Relaxed structures: I4/mmm NbGa3(101) on P3121 GeO2(10-11)

2 cells of NbGa3(101) on 1 of GeO2(10-11), with [11-1] along [1-210]; the film is strained by +1.5% and −4.0% in the plane and +1.1% along its normal. The learned potential PET-MAD placed the film on the substrate, for up to three pairs of terminations. DFT then relaxed up to 6 Å on each side of the interface, with the rest of the substrate held and the rest of the film rigid, and the same atoms of each slab alone.

The interface (24 Ga, 18 Ge, 8 Nb and 36 O atoms), relaxed in r2SCAN+rVV10:
86
Lattice="4.9275 0 0 -2.4637 7.081 0 0 0 48" pbc="T T F"
O 1.524 1.927 7.074
O -0.445 4.033 7.782
Ge 0.605 2.662 8.224
O 2.32 5.785 8.369
Ge -1.002 5.257 8.821
O -0.179 6.808 8.918
O -0.537 1.62 9.229
Ge 1.492 7.062 9.172
O 1.402 3.348 9.71
O -1.032 4.797 10.53
O 1.804 6.716 11.126
Ge 1.156 2.746 11.303
O 2.004 1.218 11.602
Ge 2.807 5.279 11.764
O -0.425 2.464 11.989
Ge 3.618 1 12.191
O 1.726 4.053 12.335
O -1.168 5.784 13.121
O 3.76 0.464 13.833
O 1.726 2.195 14.62
Ge -1.364 5.299 14.794
O -0.559 3.769 15.084
Ge 2.727 0.869 15.18
O 1.905 5.05 15.276
Ge 1.1 3.521 15.565
O -0.737 6.625 15.74
O 3.76 1.275 16.527
O 1.296 3.035 17.238
O -0.737 4.766 18.025
Ge 3.564 0.789 18.2
O 1.905 6.341 18.489
Ge 0.264 3.441 18.585
O 1.905 0.541 18.681
Ge -1.364 6.092 18.971
O 4.19 2.115 19.145
O 1.296 3.846 19.932
O -1.168 5.607 20.643
O 4.214 0.275 21.561
Ge 1.109 3.362 21.607
O 1.91 1.842 21.956
Ge 2.757 6 22.017
O -0.551 3.126 22.076
Ge 3.567 1.623 22.458
O 1.758 4.673 22.537
O -1.066 6.319 23.334
O 3.736 1.296 24.167
Ge -1.454 6.007 25.007
O 1.744 3.054 25.189
O 1.776 5.789 25.296
Ge 2.672 1.623 25.511
O -0.634 4.658 25.82
O 1.497 0.36 25.908
Ge 1.218 4.402 26.309
O 3.591 1.431 27.008
Ga 0.277 1.938 27.869
Ga -1.145 4.906 27.926
Nb 2.496 0.692 28.783
Nb 1.277 4.198 28.886
Ga 2.5 6.728 29.436
Ga 3.679 3.111 29.733
Ga -0.07 5.72 30.502
Ga 1.188 2.123 30.556
Ga 3.688 1.08 31.405
Ga 2.442 4.736 31.402
Nb 1.184 0.128 32.321
Nb -0.045 3.686 32.316
Ga 2.393 2.661 33.135
Ga 1.149 6.188 33.162
Ga -0.11 1.637 34.051
Ga -1.342 5.178 34.051
Ga 2.319 0.604 34.93
Ga 1.087 4.144 34.93
Nb 3.515 3.127 35.805
Nb 2.283 6.667 35.805
Ga 1.014 2.118 36.674
Ga -0.218 5.659 36.674
Ga 3.435 1.083 37.581
Ga 2.203 4.623 37.581
Ga 0.916 0.048 38.381
Ga -0.315 3.588 38.381
Nb 2.116 2.577 39.308
Nb 0.884 6.118 39.308
Ga -0.5 1.54 40.27
Ga -1.732 5.08 40.27
Ga 1.649 0.363 40.937
Ga 0.418 3.903 40.937

The strained slab of I4/mmm NbGa3(101) alone (24 Ga and 8 Nb atoms), relaxed in r2SCAN+rVV10:
32
Lattice="4.9275 0 0 -2.4637 7.081 0 0 0 26.88" pbc="T T F"
Ga 0.061 1.72 6.97
Ga -1.171 5.261 6.97
Nb 2.422 0.642 7.869
Nb 1.19 4.182 7.869
Ga 3.583 3.16 8.532
Ga 2.351 6.701 8.531
Ga 1.048 2.124 9.517
Ga -0.183 5.664 9.517
Ga 3.595 1.136 10.4
Ga 2.363 4.676 10.4
Nb 1.123 0.134 11.332
Nb -0.109 3.674 11.332
Ga 2.321 2.654 12.143
Ga 1.089 6.195 12.143
Ga -0.182 1.634 13.059
Ga -1.414 5.175 13.059
Ga 2.247 0.601 13.938
Ga 1.015 4.141 13.938
Nb 3.443 3.124 14.814
Nb 2.211 6.664 14.814
Ga 0.942 2.115 15.683
Ga -0.29 5.656 15.683
Ga 3.363 1.08 16.59
Ga 2.131 4.621 16.59
Ga 0.845 0.045 17.39
Ga -0.387 3.585 17.39
Nb 2.045 2.574 18.316
Nb 0.813 6.115 18.316
Ga 4.355 1.537 19.279
Ga 3.123 5.077 19.279
Ga 1.578 0.36 19.946
Ga 0.346 3.901 19.946

The interface (24 Ga, 18 Ge, 8 Nb and 36 O atoms), relaxed in r2SCAN+rVV10:
86
Lattice="4.9275 0 0 -2.4637 7.081 0 0 0 48" pbc="T T F"
O 1.524 1.927 6.888
O -0.445 4.033 7.597
Ge 0.605 2.662 8.039
O 2.32 5.785 8.184
Ge -1.002 5.257 8.635
O -0.179 6.808 8.733
O -0.537 1.62 9.044
Ge 1.492 7.062 8.987
O 1.402 3.348 9.524
O -1.032 4.797 10.345
O 1.804 6.716 10.941
Ge 1.156 2.746 11.117
O 2.004 1.218 11.417
Ge 2.807 5.279 11.579
O -0.425 2.464 11.803
Ge 3.618 1 12.005
O 1.726 4.053 12.149
O -1.168 5.784 12.936
O 3.76 0.464 13.647
O 1.726 2.195 14.434
Ge -1.364 5.299 14.609
O -0.559 3.769 14.898
Ge 2.727 0.869 14.994
O 1.905 5.05 15.09
Ge 1.1 3.521 15.38
O -0.737 6.625 15.555
O 3.76 1.275 16.341
O 1.296 3.035 17.053
O -0.737 4.766 17.839
Ge 3.564 0.789 18.014
O 1.905 6.341 18.304
Ge 0.264 3.441 18.4
O 1.905 0.541 18.495
Ge -1.364 6.092 18.785
O 4.19 2.115 18.96
O 1.296 3.846 19.747
O -1.168 5.607 20.458
O 4.171 0.268 21.279
Ge 1.102 3.349 21.421
O 1.915 1.828 21.708
Ge 2.713 6.017 21.79
O -0.55 3.1 21.914
Ge 3.557 1.589 22.24
O 1.738 4.678 22.344
O -1.21 6.437 23.153
O 3.71 1.117 23.927
O 1.582 2.767 24.618
Ge -1.503 5.816 24.761
O -0.686 4.306 25.03
Ge 2.61 1.498 25.227
O 1.755 5.621 25.182
Ge 0.97 4.084 25.672
O 1.598 0.071 25.756
O 3.251 1.606 26.849
Ga 2.014 0.31 27.821
Ga 0.802 3.662 28.007
Ga 3.358 2.762 28.718
Ga 2.094 6.343 28.87
Nb -0.376 5.406 29.736
Nb 0.874 1.845 29.851
Ga 3.304 0.839 30.53
Ga 2.07 4.342 30.549
Ga -0.471 3.357 31.482
Ga -1.671 6.87 31.496
Ga 0.78 5.865 32.346
Ga 2.014 2.324 32.362
Nb 4.456 1.32 33.263
Nb 3.22 4.865 33.273
Ga 1.963 0.314 34.12
Ga 0.731 3.855 34.12
Ga 3.162 2.816 34.998
Ga 1.93 6.357 34.998
Ga 0.663 1.783 35.877
Ga -0.569 5.323 35.877
Nb 3.084 0.774 36.708
Nb 1.853 4.315 36.708
Ga -0.628 3.327 37.645
Ga -1.86 6.867 37.645
Ga 1.891 2.317 38.502
Ga 0.66 5.858 38.502
Ga 4.283 1.29 39.527
Ga 3.051 4.831 39.527
Nb 1.747 0.256 40.169
Nb 0.515 3.797 40.169
Ga 2.858 2.74 41.124
Ga 1.626 6.28 41.124

The strained slab of I4/mmm NbGa3(101) alone (24 Ga and 8 Nb atoms), relaxed in r2SCAN+rVV10:
32
Lattice="4.9275 0 0 -2.4637 7.081 0 0 0 26.88" pbc="T T F"
Ga 2.579 0.605 6.899
Ga 1.351 4.147 6.9
Ga 3.453 2.955 7.588
Ga 2.221 6.497 7.588
Nb 0.779 1.832 8.568
Nb -0.454 5.372 8.568
Ga 3.208 0.818 9.458
Ga 1.976 4.359 9.459
Ga -0.526 3.333 10.296
Ga -1.758 6.873 10.296
Ga 1.925 2.325 11.182
Ga 0.693 5.865 11.182
Nb 4.357 1.302 12.06
Nb 3.125 4.842 12.06
Ga 1.867 0.3 12.938
Ga 0.635 3.841 12.938
Ga 3.066 2.803 13.817
Ga 1.834 6.343 13.817
Ga 0.568 1.769 14.696
Ga -0.664 5.309 14.696
Nb 2.989 0.76 15.526
Nb 1.757 4.301 15.526
Ga -0.723 3.313 16.463
Ga -1.955 6.853 16.463
Ga 1.796 2.304 17.32
Ga 0.564 5.844 17.32
Ga 4.187 1.276 18.346
Ga 2.956 4.817 18.346
Nb 1.651 0.242 18.988
Nb 0.419 3.783 18.988
Ga 2.762 2.726 19.943
Ga 1.53 6.267 19.943
